Relaxed structures: F-43m InSb(110) on Fm-3m CdF2(110)

2 cells of InSb(110) on 3 of CdF2(110), with [001] along [1-1-2]; the film is strained by +0.9% and +0.9% in the plane and −0.5% along its normal. The learned potential PET-MAD placed the film on the substrate, for up to three pairs of terminations. DFT then relaxed up to 6 Å on each side of the interface, with the rest of the substrate held and the rest of the film rigid, and the same atoms of each slab alone.

The interface (30 Cd, 60 F, 20 In and 20 Sb atoms), relaxed in r2SCAN+rVV10:
130
Lattice="3.8031 5.3784 0 -7.6063 5.3784 0 0 0 53.76" pbc="T T F"
F 0.003 1.417 6.548
F -3.805 3.964 6.542
F -0.002 3.964 6.542
F -3.8 6.795 6.548
F 0.003 6.795 6.548
F -3.805 9.342 6.542
Cd -1.9 2.69 6.739
Cd 1.903 2.69 6.739
Cd -1.9 8.069 6.739
Cd -3.804 5.378 8.389
Cd -0.001 5.378 8.389
Cd 3.802 5.378 8.389
F -5.707 4.059 8.524
F -1.903 4.059 8.524
F 1.9 4.059 8.524
F -5.705 6.697 8.521
F -1.901 6.697 8.521
F 1.902 6.697 8.521
F -0.001 1.342 10.37
Cd -1.903 2.689 10.405
Cd 1.901 2.689 10.405
F -3.805 4.034 10.369
F -0.002 4.034 10.369
F -3.804 6.721 10.37
F -0.001 6.721 10.37
Cd -1.903 8.067 10.405
F -3.805 9.412 10.369
Cd 0 0 12.271
F -1.902 1.345 12.271
F -5.705 4.034 12.271
F -1.902 4.034 12.271
F 1.902 4.034 12.271
Cd -3.803 5.378 12.271
Cd 0 5.378 12.271
F -5.705 6.723 12.271
F -1.902 6.723 12.271
F 0 1.345 14.172
Cd -1.902 2.689 14.172
Cd 1.902 2.689 14.172
F -3.803 4.034 14.172
F 0 4.034 14.172
F -3.803 6.723 14.172
F 0 6.723 14.172
Cd -1.902 8.068 14.172
F -3.803 9.412 14.172
Cd 0 0 16.074
F -1.902 1.345 16.074
F -5.705 4.034 16.074
F -1.902 4.034 16.074
F 1.902 4.034 16.074
Cd -3.803 5.378 16.074
Cd 0 5.378 16.074
F -5.705 6.723 16.074
F -1.902 6.723 16.074
F 0 1.345 17.975
Cd -1.902 2.689 17.975
Cd 1.902 2.689 17.975
F -3.803 4.034 17.975
F 0 4.034 17.975
F -3.803 6.723 17.975
F 0 6.723 17.975
Cd -1.902 8.068 17.975
F -3.803 9.412 17.975
Cd -3.768 5.372 19.829
F -1.89 6.723 19.811
Cd -0.035 0.025 19.879
F -1.826 3.999 19.907
F 1.918 4.034 19.858
Cd -0.006 5.363 19.931
F -5.66 6.718 19.863
F 1.836 6.722 19.949
F -1.989 9.451 19.855
F -3.819 3.967 21.59
F 0.084 1.367 21.728
F -3.678 6.696 21.748
Cd -1.989 8.152 21.701
Cd -5.67 8.046 21.756
Cd -1.888 2.636 21.851
F 0.153 4.049 21.873
F -0.291 6.725 21.88
F -3.932 9.454 21.909
F 1.89 6.261 23.292
F -1.981 4.136 23.484
Cd -3.915 5.233 23.519
F -5.552 6.784 23.6
F -1.812 9.272 23.599
Cd -7.438 5.537 23.728
Cd -0.216 5.485 23.717
F -2.503 6.537 24.532
F 0.625 3.857 24.895
Sb 0.435 7.478 26.014
Sb -3.653 9.978 26.314
In -2.316 7.496 26.477
In 1.192 4.813 26.702
In -2.705 3.241 28.536
Sb -3.57 5.943 28.512
In -6.405 5.961 28.546
Sb 0.116 3.189 28.67
In 1.159 4.598 30.855
In -2.644 7.288 30.855
Sb 0.2 7.277 30.855
Sb -3.603 9.966 30.855
Sb 0.2 3.244 33.151
In -2.644 3.254 33.151
In -6.447 5.943 33.151
Sb -3.603 5.933 33.151
In 1.159 4.598 35.447
In -2.644 7.288 35.447
Sb 0.2 7.277 35.448
Sb -3.603 9.966 35.448
Sb 0.2 3.244 37.744
In -2.644 3.254 37.743
In -6.447 5.943 37.743
Sb -3.603 5.933 37.744
In 1.159 4.598 40.039
In -2.644 7.288 40.039
Sb 0.2 7.277 40.04
Sb -3.603 9.966 40.04
Sb 0.2 3.244 42.336
In -2.644 3.254 42.336
In -6.447 5.943 42.336
Sb -3.603 5.933 42.336
Sb 0.178 7.236 44.605
Sb -3.625 9.925 44.605
In 1.136 4.557 44.686
In -2.667 7.246 44.686
In -2.374 3.644 46.355
In -6.178 6.334 46.355
Sb 0.31 3.405 47.164
Sb -3.493 6.094 47.164

The strained slab of F-43m InSb(110) alone (20 In and 20 Sb atoms), relaxed in r2SCAN+rVV10:
40
Lattice="3.8031 5.3784 0 -7.6063 5.3784 0 0 0 34.56" pbc="T T F"
Sb 0.321 7.488 6.713
Sb -3.481 10.178 6.712
In 1.441 5.038 7.523
In -2.364 7.728 7.523
In -2.655 3.259 9.189
In -6.458 5.949 9.188
Sb 0.19 3.249 9.272
Sb -3.613 5.936 9.272
In 1.169 4.644 11.538
In -2.634 7.333 11.538
Sb 0.211 7.323 11.539
Sb -3.593 10.012 11.539
In -2.634 3.299 13.834
Sb 0.211 3.289 13.835
In -6.437 5.988 13.834
Sb -3.593 5.978 13.835
In 1.169 4.644 16.131
In -2.634 7.333 16.131
Sb 0.211 7.323 16.131
Sb -3.593 10.012 16.131
In -2.634 3.299 18.427
Sb 0.211 3.289 18.427
In -6.437 5.988 18.427
Sb -3.593 5.978 18.427
In 1.169 4.644 20.723
In -2.634 7.333 20.723
Sb 0.211 7.323 20.724
Sb -3.593 10.012 20.724
In -2.634 3.299 23.019
Sb 0.211 3.289 23.02
In -6.437 5.988 23.019
Sb -3.593 5.978 23.02
Sb 0.189 7.282 25.288
Sb -3.614 9.971 25.288
In 1.147 4.602 25.37
In -2.656 7.291 25.37
In -2.364 3.69 27.038
In -6.167 6.379 27.038
Sb 0.321 3.45 27.848
Sb -3.482 6.139 27.848
